Relaxed structures from a DFT study of randomly placed Ge atoms on Si sites in CoSi (P213); 6.2 per 100 lattice sites, or 12% of the Si sites

They can include metastable forms, forms that only their symmetry keeps from distorting, and reference structures, such as a clean host or a free molecule. Many lattices were held, and may come from another functional. Learned potentials proposed many of the starting structures, and made any amorphous part.

A periodic cell (96 Co, 12 Ge and 84 Si atoms), relaxed in PBEsol with the lattice free:
192
Lattice="0.007 -8.8173 -8.8165 0.0025 -8.8176 8.8167 -13.2286 0.0071 0.0034" pbc="T T T"
Co -12.581 -8.178 -8.173
Co -3.771 -8.21 -8.172
Co -8.192 -8.16 -8.138
Si -10.336 -8.115 -7.295
Si -5.905 -8.107 -7.284
Si -1.483 -8.136 -7.311
Co -9.486 -10.377 -7.237
Co -5.003 -10.389 -7.236
Co -11.662 -9.446 -5.973
Co -2.818 -9.44 -6.01
Si -8.133 -11.712 -5.909
Co -7.252 -9.432 -5.933
Si -12.528 -7.302 -5.915
Si -8.13 -7.293 -5.912
Si -3.714 -7.299 -5.917
Co -1.531 -11.674 -5.067
Co -10.386 -11.641 -5.08
Co -5.978 -11.619 -5.053
Si -9.514 -9.498 -5.1
Si -5.096 -9.494 -5.123
Si -0.666 -9.509 -5.12
Co -1.557 -7.257 -5.051
Co -5.978 -7.221 -5.077
Si -9.508 -5.102 -5.099
Si -0.69 -5.118 -5.085
Co -10.382 -7.243 -5.044
Co -12.605 -12.588 -3.782
Co -8.139 -12.585 -3.786
Co -3.776 -12.563 -3.756
Co -12.583 -8.165 -3.77
Co -8.208 -8.164 -3.776
Co -3.748 -8.149 -3.811
Si -11.71 -10.306 -3.733
Si -7.316 -10.33 -3.712
Ge -2.886 -10.318 -3.714
Si -11.71 -5.919 -3.708
Si -7.314 -5.898 -3.729
Si -2.879 -5.894 -3.73
Co -12.586 -3.781 -3.729
Ge -10.321 -12.526 -2.905
Si -5.923 -12.513 -2.882
Si -1.483 -12.527 -2.884
Si -10.33 -8.111 -2.896
Ge -5.931 -8.111 -2.906
Si -1.479 -8.117 -2.892
Co -5.041 -5.919 -2.864
Si -10.342 -3.713 -2.904
Si -5.903 -3.721 -2.904
Si -1.503 -3.709 -2.896
Co -5.074 -14.806 -2.791
Co -5.068 -10.395 -2.812
Co -0.592 -10.381 -2.834
Co -9.441 -10.347 -2.845
Co -9.457 -5.967 -2.839
Co -0.634 -5.972 -2.841
Co -11.671 -13.882 -1.551
Co -7.248 -13.833 -1.564
Co -2.833 -13.832 -1.554
Co -11.651 -9.437 -1.593
Co -7.24 -5.084 -1.569
Co -11.655 -5.045 -1.56
Co -2.818 -5.014 -1.567
Si -12.54 -11.723 -1.508
Si -8.114 -11.697 -1.5
Si -3.721 -11.711 -1.487
Co -7.265 -9.463 -1.536
Co -2.826 -9.467 -1.53
Si -12.526 -7.295 -1.511
Si -8.146 -7.302 -1.494
Ge -3.697 -7.29 -1.501
Si -12.536 -2.891 -1.508
Ge -8.124 -2.912 -1.52
Si -3.704 -2.893 -1.515
Co -1.542 -16.092 -0.661
Si -9.516 -13.919 -0.676
Si -5.118 -13.9 -0.682
Si -0.676 -13.929 -0.708
Si -9.497 -9.506 -0.7
Si -5.108 -9.534 -0.654
Si -0.695 -9.496 -0.696
Si -9.521 -5.119 -0.682
Si -5.104 -5.089 -0.692
Si -0.68 -5.095 -0.695
Si -9.552 -0.677 -0.678
Co -10.409 -16.065 -0.625
Co -5.934 -16.071 -0.604
Co -10.367 -11.666 -0.621
Co -5.979 -11.66 -0.62
Co -1.553 -11.658 -0.635
Co -10.386 -7.256 -0.634
Co -6.002 -7.245 -0.596
Co -1.522 -7.24 -0.624
Co -5.919 -2.858 -0.643
Co -10.41 -2.838 -0.628
Co -1.554 -2.84 -0.642
Co -12.602 -12.622 0.622
Co -8.167 -12.59 0.64
Co -12.596 -8.134 0.642
Co -12.583 -3.765 0.638
Co -3.758 -3.773 0.637
Si -11.712 -14.74 0.698
Si -7.29 -14.727 0.714
Ge -2.891 -14.735 0.699
Co -3.784 -12.549 0.65
Ge -11.716 -10.306 0.692
Si -7.308 -10.328 0.701
Si -2.896 -10.328 0.701
Co -8.188 -8.181 0.65
Co -3.769 -8.193 0.668
Si -11.712 -5.911 0.692
Si -7.314 -5.926 0.696
Si -2.875 -5.913 0.7
Co -8.198 -3.807 0.665
Si -11.722 -1.506 0.695
Ge -7.297 -1.504 0.714
Si -2.884 -1.518 0.683
Si -10.295 -12.557 1.518
Si -5.924 -12.525 1.524
Si -1.517 -12.519 1.513
Si -10.325 -8.103 1.525
Si -5.925 -8.131 1.519
Si -1.51 -8.121 1.514
Co -5.035 -5.992 1.533
Si -10.339 -3.713 1.51
Si -5.911 -3.725 1.501
Si -1.495 -3.713 1.5
Co -9.45 -14.792 1.566
Co -5.066 -14.771 1.588
Co -0.607 -14.795 1.585
Co -9.431 -10.384 1.582
Co -5.055 -10.384 1.577
Co -0.683 -10.36 1.565
Co -9.465 -5.973 1.563
Co -0.628 -5.971 1.558
Co -0.631 -1.567 1.555
Co -11.639 -13.89 2.847
Co -7.254 -13.854 2.848
Co -7.252 -9.455 2.842
Co -2.846 -9.463 2.848
Co -11.659 -5.043 2.843
Co -7.285 -5.046 2.82
Co -2.808 -5.039 2.805
Co -2.831 -13.841 2.875
Ge -12.537 -11.716 2.918
Si -8.119 -11.71 2.897
Si -3.718 -11.705 2.902
Co -11.65 -9.407 2.877
Si -12.535 -7.291 2.898
Si -8.13 -7.305 2.892
Si -3.713 -7.336 2.874
Si -12.536 -2.893 2.891
Si -3.69 -2.898 2.879
Si -5.099 -13.899 3.719
Si -9.512 -9.504 3.715
Si -5.103 -9.517 3.717
Si -0.705 -9.495 3.72
Co -1.548 -7.268 3.749
Si -9.507 -5.1 3.698
Ge -5.118 -5.098 3.706
Si -0.673 -5.103 3.694
Co -10.353 -11.656 3.783
Co -5.975 -11.658 3.773
Co -1.585 -11.655 3.788
Co -5.988 -7.282 3.77
Co -10.382 -7.238 3.769
Co -8.181 -12.59 5.023
Co -3.756 -12.573 5.045
Co -12.586 -8.174 5.046
Co -8.187 -8.185 5.016
Co -3.772 -8.205 5.039
Si -11.7 -10.317 5.119
Si -7.303 -10.315 5.081
Si -2.893 -10.329 5.103
Si -11.726 -5.929 5.094
Si -7.323 -5.92 5.091
Ge -2.887 -5.924 5.114
Si -10.348 -8.124 5.905
Si -5.901 -8.136 5.91
Si -1.491 -8.146 5.919
Co -9.47 -10.352 5.967
Co -5.041 -10.39 5.967
Co -0.627 -10.384 5.967
Co -9.47 -5.983 5.957
Co -0.609 -5.987 5.976
Co -7.215 -9.452 7.22
Co -2.835 -9.462 7.245
Co -11.67 -9.448 7.256
Si -12.537 -7.308 7.308
Ge -8.119 -7.307 7.313
Si -3.723 -7.33 7.311
Si -5.076 -9.515 8.11
Si -0.685 -9.513 8.118

A periodic cell (96 Co, 12 Ge and 84 Si atoms), relaxed in PBEsol with the lattice free:
192
Lattice="4.4105 -8.8211 4.4135 13.2297 4.409 -0.0014 0.0002 4.404 13.227" pbc="T T T"
Co 5.042 0.615 0.674
Si 10.348 2.905 0.709
Si 2.887 0.68 1.512
Si 7.297 0.699 1.524
Si 11.738 0.71 1.525
Co 3.765 -1.574 1.572
Co 8.187 2.852 1.566
Co 12.604 2.854 1.571
Co 1.562 -0.643 2.843
Co 14.809 -0.642 2.844
Co 10.39 3.779 2.842
Si 5.082 -2.898 2.916
Si 9.511 -2.904 2.91
Co 5.965 -0.652 2.855
Co 10.406 -0.611 2.855
Si 5.096 1.492 2.886
Si 9.514 1.527 2.893
Si 13.933 1.514 2.893
Si 3.716 -5.106 3.726
Si 8.104 -5.112 3.733
Si 3.709 -0.7 3.717
Si 8.111 -0.682 3.707
Si 12.574 -0.697 3.688
Co 7.239 1.593 3.735
Co 11.675 1.584 3.737
Si 8.132 3.726 3.711
Si 12.545 3.726 3.709
Co 11.685 -2.855 3.759
Co 2.845 -2.847 3.77
Co 7.243 -2.83 3.804
Co 16.077 -2.837 3.803
Co 2.82 1.53 3.767
Co 5.016 0.638 5.035
Co 13.909 0.631 5.029
Co 9.443 0.676 5.016
Co 5.045 -8.188 5.055
Si 5.907 -5.93 5.105
Si 10.338 -5.921 5.125
Co 5.036 -3.774 5.055
Co 9.437 -3.806 5.053
Co 13.879 -3.778 5.054
Si 1.525 -1.508 5.095
Si 5.892 -1.527 5.109
Ge 10.315 -1.523 5.111
Si 14.752 -1.516 5.107
Co 0.641 0.64 5.051
Si 5.927 2.91 5.101
Si 10.334 2.922 5.076
Co 8.173 -6.004 5.948
Si 2.898 -3.722 5.923
Si 7.282 -3.726 5.917
Si 11.737 -3.731 5.925
Si 16.132 -3.72 5.929
Si 2.897 0.692 5.921
Ge 7.294 0.697 5.923
Ge 11.73 0.703 5.922
Co 12.617 2.865 5.934
Si 11.71 5.111 5.901
Co 3.768 -5.979 5.979
Co 3.762 -1.574 5.977
Co 8.148 -1.602 6.006
Co 12.63 -1.597 5.989
Co 3.773 2.831 6.002
Co 8.198 2.871 5.965
Co 5.934 -5.055 7.241
Co 10.409 -5.04 7.242
Co 1.6 -0.634 7.242
Co 10.362 3.772 7.226
Si 5.094 -7.315 7.307
Si 5.089 -2.902 7.312
Si 9.51 -2.894 7.327
Si 13.932 -2.901 7.309
Co 5.943 -0.655 7.276
Co 10.36 -0.639 7.303
Co 14.801 -0.644 7.253
Si 0.712 1.526 7.302
Si 5.085 1.507 7.327
Si 9.503 1.529 7.325
Si 13.951 1.509 7.292
Co 5.996 3.728 7.252
Si 3.713 -5.107 8.127
Ge 8.114 -5.116 8.121
Si 3.72 -0.698 8.131
Si 12.541 -0.716 8.139
Si 3.708 3.696 8.137
Si 8.128 3.709 8.124
Ge 12.538 3.716 8.115
Co 2.847 -2.849 8.183
Co 7.224 -2.832 8.19
Co 11.667 -2.848 8.183
Co 16.078 -2.845 8.175
Si 8.111 -0.707 8.15
Co 11.649 1.545 8.205
Co 2.846 1.561 8.185
Co 7.247 1.571 8.214
Co 11.663 6 8.181
Co 13.873 0.627 9.421
Co 9.465 5.03 9.426
Si 5.907 -5.94 9.516
Co 5.052 -3.782 9.457
Co 9.471 -3.767 9.454
Co 13.875 -3.76 9.45
Si 5.91 -1.512 9.517
Si 10.332 -1.506 9.502
Si 14.745 -1.515 9.506
Co 5.041 0.636 9.469
Co 9.442 0.64 9.46
Si 1.518 2.891 9.516
Si 5.917 2.884 9.518
Si 10.317 2.884 9.508
Si 14.768 2.91 9.506
Co 13.899 5.068 9.466
Si 7.288 -3.712 10.332
Si 11.736 -3.728 10.329
Si 2.902 0.697 10.333
Si 7.297 0.69 10.336
Si 11.713 0.684 10.316
Si 16.147 0.674 10.319
Si 7.309 5.077 10.313
Si 11.739 5.1 10.333
Co 3.77 -1.569 10.382
Co 8.157 -1.552 10.371
Co 12.592 -1.572 10.386
Co 17.004 -1.578 10.38
Co 3.765 2.841 10.393
Co 8.183 2.844 10.388
Co 12.593 2.844 10.383
Co 12.604 7.224 10.391
Co 10.403 -0.626 11.647
Co 10.408 3.746 11.628
Co 5.986 -5.056 11.658
Si 5.104 -2.902 11.706
Ge 9.517 -2.907 11.718
Si 13.929 -2.9 11.71
Co 14.821 -0.676 11.656
Co 5.966 -0.639 11.665
Si 5.097 1.508 11.717
Si 9.511 1.494 11.693
Ge 13.938 1.497 11.715
Co 5.985 3.733 11.662
Co 1.562 3.77 11.667
Co 14.814 3.797 11.659
Ge 9.519 5.911 11.721
Si 13.933 5.924 11.721
Si 3.722 -0.689 12.53
Si 8.116 -0.69 12.517
Si 12.534 -0.717 12.54
Si 16.972 -0.705 12.518
Si 3.706 3.694 12.549
Si 8.11 3.711 12.545
Si 12.552 3.726 12.524
Co 11.695 -2.858 12.603
Co 7.224 -2.843 12.593
Co 11.662 1.544 12.578
Co 2.842 1.563 12.594
Co 7.254 1.575 12.559
Co 16.117 1.576 12.568
Co 7.251 5.977 12.62
Co 11.702 5.966 12.613
Si 12.544 8.109 12.552
Co 9.477 0.602 13.84
Co 5.081 -3.786 13.852
Co 9.452 -3.811 13.871
Si 5.907 -1.525 13.918
Si 10.346 -1.508 13.921
Si 14.732 -1.525 13.911
Co 5.024 0.637 13.857
Co 13.852 0.609 13.886
Si 1.516 2.892 13.922
Si 5.912 2.897 13.918
Ge 10.337 2.895 13.924
Si 14.764 2.914 13.919
Co 13.879 5.045 13.871
Co 9.444 5.063 13.905
Si 7.289 -3.733 14.73
Si 2.897 0.69 14.743
Ge 7.304 0.689 14.739
Si 11.733 0.672 14.741
Ge 16.14 0.688 14.74
Co 8.169 -1.588 14.775
Co 12.567 -1.569 14.787
Co 3.787 -1.539 14.8
Co 12.636 2.83 14.79
Co 8.162 2.868 14.817
Si 5.108 -2.896 16.137
Ge 9.508 -2.913 16.137
Co 5.952 -0.658 16.097
Co 10.385 -0.616 16.073
Co 14.796 -0.642 16.096
Si 13.92 1.504 16.144
Co 7.223 -2.862 17.016
Si 12.525 -0.687 16.952

A periodic cell (96 Co, 12 Ge and 84 Si atoms), relaxed in PBEsol with the lattice free:
192
Lattice="0.003 -8.8151 -8.8161 -0.0014 -8.8142 8.8152 -13.2242 -4.4062 0.0029" pbc="T T T"
Co -12.607 -12.583 -8.187
Si -2.883 -10.322 -8.126
Ge -10.34 -12.515 -7.3
Co -0.629 -10.388 -7.258
Si -1.491 -8.132 -7.316
Co -5.019 -10.33 -7.238
Co -7.255 -9.45 -5.967
Co -2.807 -9.477 -5.997
Co -11.684 -13.877 -5.948
Co -7.27 -13.846 -5.94
Si -12.546 -11.707 -5.902
Si -8.127 -11.683 -5.89
Si -3.69 -11.715 -5.923
Ge -3.702 -7.319 -5.931
Si -9.534 -13.916 -5.075
Si -5.079 -13.932 -5.096
Co -1.534 -11.683 -5.059
Si -9.514 -9.503 -5.101
Si -5.12 -9.51 -5.083
Si -0.67 -9.516 -5.108
Co -10.397 -11.644 -5.018
Co -5.966 -11.647 -5.004
Co -6.02 -7.286 -5.035
Co -1.527 -7.252 -5.026
Co -12.582 -16.994 -3.766
Co -12.588 -12.591 -3.757
Co -3.777 -12.613 -3.77
Co -8.203 -12.549 -3.761
Co -12.545 -8.171 -3.794
Co -8.192 -8.184 -3.761
Si -11.719 -14.739 -3.708
Ge -7.311 -14.733 -3.7
Si -2.882 -14.733 -3.718
Si -11.718 -10.325 -3.715
Si -7.311 -10.322 -3.708
Ge -2.893 -10.332 -3.705
Co -3.781 -8.16 -3.735
Si -2.874 -5.936 -3.687
Si -10.337 -16.938 -2.893
Si -10.344 -12.533 -2.888
Si -5.914 -12.52 -2.875
Si -1.493 -12.547 -2.895
Co -9.465 -10.39 -2.871
Si -10.343 -8.116 -2.911
Si -5.921 -8.126 -2.888
Si -1.501 -8.121 -2.875
Ge -1.482 -3.719 -2.898
Co -9.498 -14.789 -2.82
Co -5.019 -14.786 -2.826
Co -0.636 -14.782 -2.847
Co -5.073 -10.383 -2.817
Co -0.613 -10.387 -2.828
Co -5.038 -5.996 -2.823
Co -0.619 -6 -2.838
Co -11.673 -18.26 -1.57
Co -7.246 -18.227 -1.565
Co -11.67 -13.865 -1.556
Co -2.838 -13.852 -1.57
Co -7.229 -9.455 -1.57
Co -11.701 -9.448 -1.579
Co -7.218 -5.074 -1.591
Si -12.532 -16.119 -1.508
Si -8.144 -16.114 -1.497
Si -3.706 -16.109 -1.513
Co -7.253 -13.849 -1.533
Si -12.538 -11.72 -1.504
Si -8.126 -11.718 -1.525
Si -3.725 -11.717 -1.494
Co -2.837 -9.448 -1.526
Si -12.511 -7.286 -1.501
Si -8.111 -7.309 -1.526
Si -3.707 -7.309 -1.496
Co -2.841 -5.064 -1.542
Si -3.722 -2.893 -1.483
Si -9.527 -18.297 -0.698
Si -5.099 -18.307 -0.691
Si -9.522 -13.916 -0.688
Si -5.1 -13.911 -0.696
Si -0.69 -13.91 -0.698
Ge -9.526 -9.512 -0.699
Si -5.095 -9.51 -0.682
Si -0.689 -9.512 -0.689
Si -9.52 -5.102 -0.7
Si -5.063 -5.11 -0.708
Si -0.687 -5.115 -0.674
Co -10.39 -16.065 -0.635
Co -5.979 -16.062 -0.649
Co -1.56 -16.055 -0.642
Co -10.408 -11.689 -0.641
Co -5.977 -11.653 -0.635
Co -1.563 -11.662 -0.647
Co -5.947 -7.271 -0.645
Co -1.556 -7.255 -0.633
Co -10.387 -7.221 -0.631
Co -5.938 -2.821 -0.645
Co -1.558 -2.832 -0.616
Co -12.584 -16.982 0.636
Co -8.182 -16.982 0.636
Co -3.763 -16.991 0.605
Co -12.59 -12.587 0.645
Co -8.191 -12.582 0.608
Co -3.764 -12.581 0.638
Co -12.584 -8.179 0.64
Co -3.759 -8.183 0.642
Co -3.729 -3.774 0.639
Co -8.191 -3.748 0.646
Si -11.724 -19.118 0.678
Si -7.294 -19.107 0.695
Si -11.712 -14.733 0.691
Si -7.316 -14.734 0.68
Si -2.886 -14.716 0.67
Si -11.733 -10.339 0.699
Si -7.292 -10.318 0.694
Si -2.89 -10.331 0.689
Co -8.175 -8.191 0.651
Si -11.73 -5.927 0.698
Ge -7.314 -5.931 0.703
Si -2.883 -5.927 0.695
Si -10.332 -16.933 1.51
Si -5.936 -16.935 1.493
Co -5.059 -14.788 1.505
Si -10.348 -12.533 1.5
Si -5.92 -12.538 1.486
Si -1.498 -12.525 1.496
Si -10.343 -8.117 1.527
Si -5.896 -8.139 1.515
Si -1.506 -8.123 1.509
Ge -5.901 -3.694 1.53
Si -1.501 -3.722 1.515
Co -9.441 -19.152 1.562
Co -9.465 -14.785 1.558
Co -0.636 -14.794 1.55
Co -9.483 -10.374 1.579
Co -5.044 -10.388 1.568
Co -0.63 -10.374 1.551
Co -9.489 -5.999 1.6
Co -5 -6.002 1.577
Co -0.643 -5.978 1.567
Co -11.656 -18.275 2.832
Co -11.656 -13.86 2.839
Co -7.276 -13.899 2.817
Co -2.795 -13.838 2.825
Co -11.674 -9.455 2.842
Co -7.244 -9.427 2.837
Co -2.833 -9.443 2.81
Co -2.835 -5.051 2.844
Si -12.522 -16.115 2.881
Si -8.142 -16.127 2.89
Si -12.539 -11.712 2.895
Ge -8.121 -11.713 2.899
Si -3.695 -11.708 2.876
Si -12.536 -7.309 2.901
Si -8.143 -7.323 2.907
Si -3.701 -7.309 2.898
Si -9.521 -13.932 3.721
Ge -5.115 -13.918 3.705
Si -0.667 -13.919 3.691
Co -1.531 -11.65 3.715
Si -9.539 -9.494 3.72
Si -5.103 -9.486 3.707
Si -0.668 -9.498 3.692
Si -0.689 -5.105 3.714
Co -10.382 -16.065 3.756
Co -10.419 -11.657 3.775
Co -5.947 -11.618 3.79
Co -10.394 -7.253 3.781
Co -5.959 -7.264 3.754
Co -1.557 -7.255 3.769
Co -12.587 -12.581 5.046
Co -8.196 -8.199 5.05
Co -3.774 -8.137 5.048
Si -7.326 -14.757 5.103
Si -11.702 -14.727 5.096
Co -8.183 -12.617 5.05
Co -3.774 -12.599 5.052
Si -11.722 -10.322 5.099
Si -7.294 -10.301 5.103
Ge -2.893 -10.307 5.093
Si -10.347 -12.527 5.902
Si -5.9 -12.527 5.93
Si -5.905 -8.124 5.922
Si -1.502 -8.102 5.931
Co -9.465 -14.79 5.979
Co -9.477 -10.357 5.95
Co -5.069 -10.369 5.994
Co -0.588 -10.344 5.983
Co -11.657 -13.846 7.255
Si -12.544 -11.705 7.3
Ge -8.122 -11.704 7.3
Co -2.833 -9.436 7.278
Co -10.42 -11.623 8.148
Si -0.69 -9.505 8.123
